Relaxed structures from a DFT study of Cl at the asymmetric 104° grain boundary (2 -3 5)/(-1 0 -1) in MnP-type NiSi

They can include metastable forms and reference structures, such as a clean host or a free molecule. Learned potentials proposed many of the starting structures, and made any amorphous part.

A form of the boundary (Cl8Ni154Si154), relaxed in r2SCAN:
316
Lattice="8.2657 0 -0.0002 -1.4951 15.2944 0.0109 -1.7628 7.2173 30.9462" pbc="T T T"
Si 4.032 1.351 0.018
Si 3.779 9.468 0.291
Ni 6.906 11.536 0.295
Ni 2.837 11.574 0.315
Si -0.279 15.295 0.518
Ni 0.671 13.193 0.578
Ni 4.867 13.235 0.571
Si 0.91 8.222 0.801
Si 1.914 3.753 0.917
Ni 5.063 5.781 0.914
Ni 0.971 5.855 0.914
Si 0.78 10.835 0.872
Ni 7.116 7.437 1.278
Ni 3.026 7.479 1.306
Si 7.341 2.424 1.418
Si 7.179 5.061 1.416
Si 6.199 9.544 1.376
Ni 1.771 15.246 1.7
Ni 5.953 15.338 1.716
Si 6.892 13.222 1.796
Ni 1.192 1.734 1.944
Si 4.332 3.747 1.948
Ni 5.298 1.632 1.982
Si 3.9 14.544 2.22
Si 4.083 11.901 2.306
Si 5.1 7.432 2.506
Ni -0.001 9.509 2.586
Ni 4.182 9.546 2.601
Ni 2.025 11.14 2.931
Ni 6.177 11.198 2.938
Si 1.038 13.226 2.852
Si 2.203 6.161 2.991
Si 3.222 1.664 3.102
Ni 6.38 3.724 3.102
Ni 2.302 3.766 3.185
Si 2.144 8.8 3.168
Ni 0.146 5.385 3.418
Ni 4.317 5.417 3.486
Si -0.739 7.525 3.594
Si -1.054 15.675 3.644
Si 0.247 3.023 3.737
Ni 3.111 13.236 3.947
Si -0.012 11.183 4.144
Ni -1.014 13.293 4.053
Ni 5.127 14.906 4.204
Si 5.7 1.775 4.273
Ni 1.015 14.914 4.365
Si 6.381 5.396 4.601
Si 5.42 9.889 4.704
Si 5.167 12.512 4.686
Ni 1.334 7.455 4.795
Ni 5.517 7.518 4.784
Si 3.469 4.079 5.226
Ni -0.723 9.158 5.221
Si 3.094 15.088 5.187
Ni 3.552 1.819 5.261
Si 3.431 6.709 5.263
Ni 3.388 9.07 5.322
Si 2.469 11.256 5.277
Ni 7.735 1.658 5.38
Ni 5.61 3.466 5.703
Si 0.454 5.369 5.708
Ni 1.414 3.256 5.866
Si 0.387 13.417 6.003
Si 6.373 14.774 6.141
Si 0.103 16.264 6.08
Ni 0.349 11.146 6.422
Si 1.397 9.1 6.536
Ni 4.482 11.11 6.472
Ni 6.588 12.651 6.537
Ni 6.675 5.519 6.826
Si 7.547 3.333 6.919
Ni 2.451 5.329 6.878
Si 6.812 7.812 6.931
Ni 4.674 7.11 7.149
Ni 2.226 12.613 7.101
Ni 0.673 7.06 7.207
Si 6.592 10.325 7.154
Cl 3.342 14.661 7.279
Si 4.607 4.711 7.352
Si 4.008 9.29 7.899
Cl 0.604 15.693 8.069
Si 5.265 12.377 8.222
Si 1.483 3.723 8.275
Si 2.892 6.834 8.457
Si 1.187 10.987 8.549
Cl 5.863 15.893 8.66
Ni 6.086 8.802 8.936
Si 7.068 4.812 9.047
Ni 1.97 8.867 8.971
Ni 3.362 11.46 9.008
Ni -0.91 11.757 8.992
Ni -0.406 2.735 9.107
Si -0.109 7.87 9.132
Cl 3.101 17.328 9.115
Ni 4.963 5.674 9.3
Ni 0.954 5.756 9.269
Si 3.204 13.637 9.693
Ni 0.068 9.751 10.441
Ni 1.288 12.471 10.405
Ni 5.659 3.527 10.547
Ni 4.127 9.535 10.464
Ni 5.298 12.663 10.474
Ni 1.526 3.553 10.57
Ni 7.051 6.562 10.602
Si 6.201 10.511 10.603
Si -0.743 13.53 10.6
Ni 2.72 15.691 10.629
Si 3.575 4.517 10.701
Ni 2.884 6.737 10.678
Si 5.029 7.495 10.728
Ni -1.461 15.714 10.676
Si 0.629 16.638 10.767
Si 2.039 8.795 11.302
Si 3.342 11.611 11.293
Si 4.76 14.813 11.33
Si -2.115 17.921 11.377
Si 0.801 5.698 11.45
Si 2.18 14.016 12.034
Si 6.578 4.9 12.092
Si -0.314 8.046 12.076
Si 0.985 11.007 12.113
Si 3.737 17.137 12.088
Si 6.332 12.267 12.592
Si 2.404 3.106 12.658
Si 3.786 6.201 12.747
Si 5.07 9.217 12.65
Si -0.503 15.291 12.669
Ni -1.1 10.13 12.813
Ni 0.192 13.111 12.818
Ni 0.339 4.015 12.931
Ni 4.497 4.002 12.857
Ni 1.712 7.149 12.941
Ni 5.913 7.08 12.89
Ni 3.013 10.108 12.942
Ni 4.257 13.124 12.856
Ni 1.624 16.224 12.858
Ni 5.71 16.236 12.946
Ni -1.81 14.03 14.232
Ni 2.461 4.899 14.263
Ni 6.545 4.931 14.348
Ni 3.854 7.986 14.302
Ni 5.154 11.009 14.255
Ni 2.271 14.053 14.294
Ni -0.389 17.107 14.253
Ni 3.673 17.143 14.338
Ni -0.337 8.005 14.361
Ni 0.946 11.023 14.353
Si 4.396 14.951 14.434
Si 0.407 5.826 14.488
Si 1.781 8.875 14.539
Si 3.077 11.9 14.487
Si 5.806 18.039 14.472
Si 4.48 3.999 15.123
Si -1.097 10.124 15.101
Si 0.205 13.15 15.085
Si 1.61 16.218 15.116
Si 5.87 7.079 15.15
Si 3.397 6.316 15.825
Si 6.104 12.41 15.84
Si -0.863 15.455 15.791
Si 0.527 18.535 15.817
Si 4.802 9.384 15.856
Si 3.226 13.659 16.402
Si -0.799 4.495 16.469
Si 0.611 7.583 16.507
Si 1.93 10.633 16.454
Si 4.6 16.708 16.453
Ni 1.335 5.391 16.603
Ni 2.736 8.481 16.647
Ni 4.061 11.511 16.588
Ni 1.153 14.547 16.639
Ni 5.344 14.529 16.58
Ni -1.538 17.603 16.593
Ni 5.396 5.426 16.688
Ni 6.818 8.504 16.709
Ni -0.147 11.525 16.686
Ni 2.546 17.635 16.678
Ni -0.702 6.298 17.995
Ni 1.994 12.426 17.999
Ni 3.295 15.385 18
Ni 4.668 18.519 18.01
Ni 3.383 6.31 18.083
Ni 0.75 9.41 18.085
Ni 4.815 9.422 18.123
Ni 6.107 12.404 18.128
Ni -0.906 15.454 18.051
Ni 0.51 18.532 18.084
Si 1.221 16.333 18.194
Si 5.511 7.243 18.272
Si -1.325 10.267 18.349
Si -0.063 13.317 18.291
Si 2.604 19.428 18.282
Si 4.022 11.527 18.828
Si -1.571 17.634 18.849
Si 1.27 5.396 18.853
Si 2.827 8.518 18.907
Si 5.321 14.488 18.865
Si 4.206 16.836 19.491
Si 7.122 4.612 19.564
Si 0.247 7.721 19.611
Si 1.665 10.922 19.648
Si 2.968 13.739 19.639
Si 4.379 5.895 20.174
Si -0.022 15.039 20.213
Si 1.432 18.017 20.24
Ni 2.287 6.843 20.312
Ni 6.469 6.82 20.265
Si 5.75 9.004 20.341
Si -1.194 12.023 20.338
Ni 2.123 15.797 20.263
Ni -2.044 15.971 20.339
Ni -0.652 19.007 20.394
Ni 3.481 18.981 20.371
Ni -0.291 9.871 20.467
Ni 3.719 10.063 20.536
Ni 4.939 12.783 20.5
Ni 0.88 12.999 20.477
Si 1.804 8.896 21.248
Ni 0.044 16.86 21.641
Ni 4.053 16.778 21.672
Cl 1.906 5.206 21.826
Si 5.116 14.664 21.809
Ni 5.413 19.799 21.834
Ni 5.917 10.777 21.949
Ni 1.645 11.074 21.933
Si -2.061 17.722 21.894
Ni -1.079 13.731 22.005
Ni 3.037 13.666 21.97
Cl -0.855 6.641 22.281
Si 3.82 11.547 22.392
Si 2.115 15.7 22.484
Si -0.258 10.157 22.719
Si 3.524 18.811 22.666
Cl 4.403 6.841 22.872
Si 0.999 13.244 23.042
Si 0.4 17.823 23.589
Cl 1.665 7.873 23.662
Ni 4.334 15.473 23.734
Ni 2.781 9.921 23.84
Si -1.585 12.209 23.787
Ni 0.333 15.424 23.792
Si -1.805 14.721 24.01
Si -2.54 19.201 24.022
Ni -1.668 17.014 24.115
Ni 2.556 17.204 24.063
Ni -1.581 9.883 24.404
Si 3.61 13.434 24.405
Ni 0.525 11.423 24.469
Ni 4.658 11.388 24.519
Si -1.366 7.76 24.8
Si 4.904 6.269 24.861
Si 4.62 9.117 24.938
Ni 3.593 19.278 25.075
Si 4.553 17.165 25.233
Ni -0.603 19.067 25.238
Ni 1.619 13.463 25.619
Ni -2.728 20.876 25.561
Si 2.538 11.278 25.664
Ni 5.73 13.376 25.72
Si 1.576 15.825 25.678
Si 1.538 18.455 25.715
Ni 1.455 20.714 25.68
Si 1.913 7.446 25.754
Ni 3.673 15.079 26.146
Si -0.412 12.644 26.237
Ni -0.51 15.016 26.157
Si -0.16 10.022 26.255
Si -1.374 17.138 26.34
Ni 3.992 7.62 26.576
Ni -0.12 7.628 26.736
Si -0.693 20.758 26.668
Si 5.019 11.351 26.797
Ni 6.021 9.24 26.888
Ni 1.897 9.297 26.994
Si 4.76 19.511 27.204
Si 6.061 6.858 27.297
Si 5.746 15.009 27.347
Ni 0.69 17.117 27.455
Ni 4.861 17.149 27.523
Si 2.864 13.734 27.773
Ni -1.373 18.81 27.839
Ni 2.705 18.768 27.756
Si 1.785 20.87 27.839
Si 2.804 16.372 27.95
Ni -1.17 11.336 28.003
Ni 2.982 11.394 28.01
Si 3.969 9.308 28.089
Ni 0.825 12.988 28.34
Ni 5.008 13.024 28.355
Si -0.093 15.101 28.435
Si 0.924 10.633 28.635
Si 1.107 7.99 28.721
Si 0.675 18.787 28.993
Ni 3.815 20.8 28.997
Ni -0.291 20.902 28.959
Si -1.885 9.312 29.145
Ni -0.946 7.196 29.225
Ni 3.236 7.287 29.241
Si -2.172 17.472 29.525
Si -2.334 20.11 29.523
Si -1.192 12.99 29.565
Ni 1.981 15.055 29.635
Ni -2.109 15.097 29.663
Ni 4.036 16.679 30.027
Ni -0.055 16.753 30.027
Si 3.093 18.781 30.024
Si 4.227 11.699 30.069
Si 4.098 14.312 30.14
Si 5.286 7.238 30.423
Ni 0.14 9.299 30.37
Ni 4.336 9.341 30.363
Ni -1.898 10.998 30.646
Ni 2.17 10.96 30.626
Si 1.228 13.066 30.65
Si 0.975 21.183 30.923

A form of the boundary (Cl8Ni154Si154), relaxed in r2SCAN:
316
Lattice="8.2657 0 -0.0015 -1.4951 15.2944 0.0015 -1.7574 7.2359 30.9414" pbc="T T T"
Si 4.032 1.351 0.018
Si 3.779 9.468 0.291
Ni 6.905 11.536 0.296
Ni 2.837 11.574 0.315
Si -0.278 15.295 0.518
Ni 0.671 13.193 0.579
Ni 4.867 13.235 0.571
Si 0.91 8.222 0.801
Si 1.914 3.753 0.916
Ni 5.063 5.78 0.914
Ni 0.972 5.855 0.914
Si 0.78 10.834 0.872
Ni 7.117 7.437 1.278
Ni 3.027 7.479 1.306
Si 7.342 2.424 1.417
Si 7.179 5.061 1.416
Si 6.199 9.543 1.376
Ni 1.772 15.246 1.7
Ni 5.953 15.338 1.716
Si 6.892 13.222 1.796
Ni 1.193 1.734 1.944
Si 4.333 3.746 1.948
Ni 5.299 1.632 1.982
Si 3.9 14.543 2.221
Si 4.084 11.9 2.306
Si 5.1 7.432 2.506
Ni -0.001 9.508 2.586
Ni 4.182 9.545 2.601
Ni 2.026 11.139 2.931
Ni 6.178 11.197 2.938
Si 1.039 13.225 2.852
Si 2.204 6.16 2.991
Si 3.222 1.663 3.103
Ni 6.381 3.723 3.102
Ni 2.303 3.766 3.185
Si 2.144 8.799 3.168
Ni 0.146 5.384 3.417
Ni 4.318 5.416 3.486
Si -0.738 7.524 3.594
Si -1.053 15.674 3.643
Si 0.248 3.021 3.737
Ni 3.111 13.234 3.948
Si -0.011 11.182 4.144
Ni -1.013 13.292 4.054
Ni 5.128 14.905 4.204
Si 5.701 1.774 4.273
Ni 1.017 14.912 4.366
Si 6.382 5.394 4.601
Si 5.421 9.888 4.704
Si 5.168 12.51 4.686
Ni 1.335 7.453 4.796
Ni 5.518 7.516 4.784
Si 3.47 4.077 5.225
Ni -0.722 9.156 5.221
Si 3.096 15.087 5.187
Ni 3.554 1.817 5.261
Si 3.432 6.707 5.263
Ni 3.389 9.068 5.322
Si 2.47 11.253 5.276
Ni 7.737 1.657 5.38
Ni 5.611 3.465 5.703
Si 0.455 5.368 5.708
Ni 1.415 3.254 5.865
Si 0.389 13.414 6.002
Si 6.376 14.771 6.138
Si 0.105 16.264 6.082
Ni 0.35 11.145 6.422
Si 1.399 9.098 6.536
Ni 4.483 11.109 6.472
Ni 6.59 12.65 6.538
Ni 6.676 5.518 6.826
Si 7.548 3.331 6.919
Ni 2.451 5.327 6.877
Si 6.813 7.811 6.93
Ni 4.676 7.109 7.149
Ni 2.229 12.61 7.098
Ni 0.675 7.059 7.207
Si 6.593 10.323 7.154
Cl 3.346 14.658 7.279
Si 4.608 4.71 7.352
Si 4.009 9.289 7.899
Cl 0.606 15.688 8.07
Si 5.266 12.375 8.222
Si 1.484 3.721 8.274
Si 2.893 6.832 8.456
Si 1.189 10.986 8.549
Cl 5.865 15.892 8.66
Ni 6.087 8.801 8.936
Si 7.069 4.811 9.047
Ni 1.971 8.866 8.971
Ni 3.363 11.459 9.008
Ni -0.908 11.756 8.991
Ni -0.405 2.733 9.107
Si -0.108 7.868 9.132
Cl 3.103 17.325 9.114
Ni 4.964 5.672 9.299
Ni 0.956 5.754 9.268
Si 3.204 13.636 9.693
Ni 0.069 9.75 10.441
Ni 1.289 12.47 10.406
Ni 5.66 3.526 10.547
Ni 4.127 9.533 10.464
Ni 5.298 12.661 10.473
Ni 1.528 3.551 10.569
Ni 7.052 6.561 10.602
Si 6.202 10.51 10.602
Si -0.743 13.529 10.6
Ni 2.72 15.689 10.629
Si 3.576 4.516 10.701
Ni 2.885 6.736 10.677
Si 5.03 7.493 10.728
Ni -1.461 15.713 10.676
Si 0.629 16.637 10.767
Si 2.04 8.794 11.302
Si 3.343 11.61 11.293
Si 4.761 14.812 11.329
Si -2.114 17.92 11.377
Si 0.802 5.697 11.45
Si 2.18 14.015 12.034
Si 6.579 4.899 12.092
Si -0.313 8.044 12.076
Si 0.985 11.006 12.113
Si 3.738 17.136 12.088
Si 5.07 9.216 12.65
Si 6.333 12.266 12.591
Si 2.404 3.105 12.658
Si 3.787 6.2 12.747
Si -0.503 15.29 12.669
Ni -1.099 10.129 12.813
Ni 0.192 13.11 12.817
Ni 0.34 4.014 12.931
Ni 4.498 4.001 12.857
Ni 1.713 7.148 12.941
Ni 5.914 7.079 12.89
Ni 3.014 10.107 12.942
Ni 4.258 13.123 12.856
Ni 1.625 16.223 12.858
Ni 5.71 16.235 12.946
Ni -1.81 14.029 14.232
Ni 2.462 4.898 14.263
Ni 6.546 4.93 14.347
Ni 3.855 7.986 14.301
Ni 5.154 11.008 14.255
Ni 2.271 14.052 14.294
Ni -0.389 17.107 14.253
Ni 3.673 17.142 14.338
Ni -0.336 8.004 14.36
Ni 0.947 11.022 14.353
Si 4.396 14.95 14.433
Si 0.407 5.825 14.488
Si 1.781 8.874 14.539
Si 3.078 11.9 14.487
Si 5.807 18.039 14.472
Si 4.481 3.998 15.123
Si -1.097 10.123 15.101
Si 0.206 13.149 15.085
Si 1.61 16.217 15.116
Si 5.871 7.078 15.15
Si 3.397 6.316 15.825
Si 6.104 12.409 15.839
Si -0.863 15.455 15.79
Si 0.527 18.534 15.817
Si 4.802 9.383 15.856
Si 3.227 13.659 16.401
Si -0.799 4.494 16.468
Si 0.611 7.582 16.507
Si 1.93 10.633 16.454
Si 4.601 16.708 16.453
Ni 1.335 5.39 16.603
Ni 2.737 8.481 16.646
Ni 4.061 11.511 16.587
Ni 1.153 14.547 16.639
Ni 5.344 14.528 16.58
Ni -1.538 17.603 16.593
Ni 5.396 5.426 16.687
Ni 6.818 8.503 16.709
Ni -0.147 11.524 16.686
Ni 2.546 17.635 16.677
Ni -0.702 6.298 17.995
Ni 1.994 12.426 17.999
Ni 3.295 15.385 18
Ni 4.668 18.519 18.01
Ni 3.383 6.309 18.083
Ni 0.75 9.41 18.085
Ni 4.816 9.423 18.123
Ni 6.107 12.404 18.128
Ni -0.906 15.454 18.051
Ni 0.51 18.532 18.084
Si 1.221 16.333 18.194
Si 5.511 7.243 18.272
Si -1.325 10.267 18.349
Si -0.063 13.317 18.291
Si 2.603 19.428 18.282
Si 4.023 11.527 18.828
Si -1.571 17.634 18.848
Si 1.27 5.397 18.853
Si 2.828 8.518 18.907
Si 5.321 14.488 18.864
Si 4.206 16.836 19.49
Si 7.122 4.613 19.563
Si 0.247 7.721 19.611
Si 1.664 10.923 19.648
Si 2.968 13.739 19.638
Si 4.379 5.896 20.173
Si -0.022 15.04 20.213
Si 1.432 18.017 20.24
Ni 2.288 6.843 20.312
Ni 6.469 6.819 20.264
Si 5.75 9.004 20.341
Si -1.194 12.023 20.338
Ni 2.123 15.797 20.263
Ni -2.044 15.972 20.339
Ni -0.652 19.007 20.393
Ni 3.48 18.982 20.371
Ni -0.29 9.872 20.467
Ni 3.719 10.063 20.535
Ni 4.939 12.783 20.5
Ni 0.881 13 20.477
Si 1.804 8.897 21.248
Ni 0.044 16.86 21.641
Ni 4.052 16.779 21.672
Cl 1.905 5.207 21.826
Si 5.116 14.665 21.808
Ni 5.413 19.8 21.833
Ni 5.916 10.777 21.949
Ni 1.645 11.074 21.933
Si -2.062 17.722 21.893
Ni -1.079 13.732 22.005
Ni 3.037 13.667 21.969
Cl -0.857 6.641 22.28
Si 3.819 11.547 22.391
Si 2.115 15.701 22.485
Si -0.258 10.158 22.718
Si 3.523 18.812 22.666
Cl 4.402 6.845 22.871
Si 0.999 13.244 23.042
Si 0.4 17.823 23.589
Cl 1.662 7.875 23.662
Ni 4.333 15.474 23.733
Ni 2.779 9.923 23.842
Si -1.585 12.21 23.786
Ni 0.332 15.424 23.792
Si -1.806 14.722 24.01
Si -2.54 19.202 24.021
Ni -1.668 17.015 24.114
Ni 2.556 17.206 24.063
Ni -1.582 9.883 24.403
Si 3.609 13.435 24.404
Ni 0.524 11.424 24.469
Ni 4.658 11.388 24.518
Si -1.368 7.762 24.802
Si 4.903 6.269 24.859
Si 4.619 9.118 24.938
Ni 3.592 19.279 25.076
Si 4.553 17.165 25.232
Ni -0.604 19.068 25.238
Ni 1.618 13.464 25.618
Ni -2.729 20.876 25.56
Si 2.537 11.28 25.664
Ni 5.73 13.377 25.72
Si 1.576 15.826 25.677
Si 1.538 18.456 25.715
Ni 1.454 20.716 25.679
Si 1.912 7.446 25.753
Ni 3.673 15.08 26.145
Si -0.413 12.645 26.236
Ni -0.511 15.017 26.157
Si -0.16 10.023 26.254
Si -1.375 17.139 26.34
Ni 3.991 7.621 26.574
Ni -0.121 7.628 26.737
Si -0.694 20.759 26.668
Si 5.018 11.351 26.797
Ni 6.021 9.24 26.887
Ni 1.896 9.298 26.992
Si 4.76 19.511 27.204
Si 6.06 6.858 27.297
Si 5.745 15.009 27.346
Ni 0.69 17.117 27.455
Ni 4.861 17.149 27.523
Si 2.864 13.734 27.772
Ni -1.373 18.81 27.839
Ni 2.705 18.767 27.756
Si 1.785 20.869 27.838
Si 2.804 16.372 27.949
Ni -1.17 11.336 28.002
Ni 2.982 11.394 28.01
Si 3.968 9.308 28.088
Ni 0.826 12.988 28.339
Ni 5.008 13.024 28.354
Si -0.093 15.101 28.434
Si 0.924 10.632 28.634
Si 1.108 7.99 28.72
Si 0.675 18.787 28.993
Ni 3.815 20.799 28.996
Ni -0.291 20.901 28.959
Si -1.885 9.311 29.144
Ni -0.946 7.195 29.224
Ni 3.236 7.287 29.24
Si -2.172 17.472 29.525
Si -2.334 20.109 29.523
Si -1.191 12.99 29.564
Ni 1.981 15.054 29.634
Ni -2.109 15.096 29.663
Ni 4.036 16.678 30.026
Ni -0.055 16.753 30.026
Si 3.094 18.78 30.024
Si 4.228 11.699 30.069
Si 4.098 14.311 30.14
Si 5.286 7.238 30.423
Ni 0.141 9.298 30.369
Ni 4.337 9.34 30.362
Ni -1.898 10.997 30.645
Ni 2.171 10.958 30.625
Si 1.229 13.065 30.65
Si 0.976 21.182 30.922
